Relaxed structures from a DFT study of gaseous ZnEt(NHtBu); name: (tert-butylamido)(ethyl)zinc

They can include metastable forms and fragments. An ion may have rearranged or come apart. Learned potentials proposed many of the starting structures.

The neutral form of ZnEt(NHtBu) (6 C, 15 H, 1 N and 1 Zn atoms, singlet), relaxed in ωB97X-D3(BJ):
23
pbc="F F F"
Zn 0.245 1.558 0.357
C 0.739 2.743 -2.262
C 0.585 3.099 -0.773
H 1.577 2.047 -2.433
H -0.166 2.258 -2.664
H 0.929 3.635 -2.884
H -0.237 3.826 -0.645
H 1.495 3.612 -0.415
C -1.694 -1.764 1.229
C -0.298 -1.256 0.832
C -0.201 -1.177 -0.696
C 0.77 -2.228 1.361
N -0.074 0.085 1.369
H -1.885 -2.779 0.841
H -2.471 -1.086 0.841
H -1.792 -1.797 2.326
H -0.361 -2.161 -1.163
H -0.965 -0.489 -1.099
H 0.797 -0.82 -1.005
H 1.775 -1.886 1.069
H 0.618 -3.251 0.976
H 0.735 -2.273 2.462
H -0.122 0.104 2.377

The cation of ZnEt(NHtBu) (6 C, 15 H, 1 N and 1 Zn atoms, charge +1, doublet), relaxed in ωB97X-D3(BJ):
23
pbc="F F F"
Zn 0.285 1.598 0.323
C 0.641 2.782 -2.307
C 0.628 3.12 -0.809
H 1.422 2.049 -2.562
H -0.324 2.378 -2.651
H 0.842 3.687 -2.902
H -0.141 3.875 -0.577
H 1.591 3.55 -0.489
C -1.715 -1.73 1.199
C -0.278 -1.293 0.821
C -0.105 -1.179 -0.695
C 0.751 -2.261 1.446
N -0.068 0.012 1.41
H -1.893 -2.727 0.77
H -2.465 -1.036 0.792
H -1.84 -1.798 2.29
H -0.264 -2.152 -1.179
H -0.841 -0.48 -1.131
H 0.916 -0.85 -0.957
H 1.781 -1.949 1.219
H 0.589 -3.262 1.02
H 0.627 -2.329 2.538
H -0.138 -0.007 2.43

The anion of ZnEt(NHtBu) (6 C, 15 H, 1 N and 1 Zn atoms, charge -1, doublet), relaxed in ωB97X-D3(BJ):
23
pbc="F F F"
Zn -0.742 -1.552 0.512
C -0.061 -3.9 -1.312
C 0.074 -2.383 -1.148
H 0.409 -4.291 -2.238
H -1.121 -4.208 -1.33
H 0.396 -4.437 -0.462
H 1.146 -2.099 -1.157
H -0.377 -1.867 -2.02
C 0.101 1.293 -0.866
C -0.126 1.401 0.648
C -0.863 2.721 0.947
C 1.25 1.436 1.353
N -0.931 0.269 1.08
H 0.642 0.366 -1.112
H -0.869 1.261 -1.389
H 0.684 2.149 -1.249
H -1.049 2.818 2.031
H -1.84 2.727 0.436
H -0.285 3.605 0.621
H 1.113 1.498 2.446
H 1.8 0.506 1.139
H 1.869 2.295 1.031
H -1.22 0.392 2.043
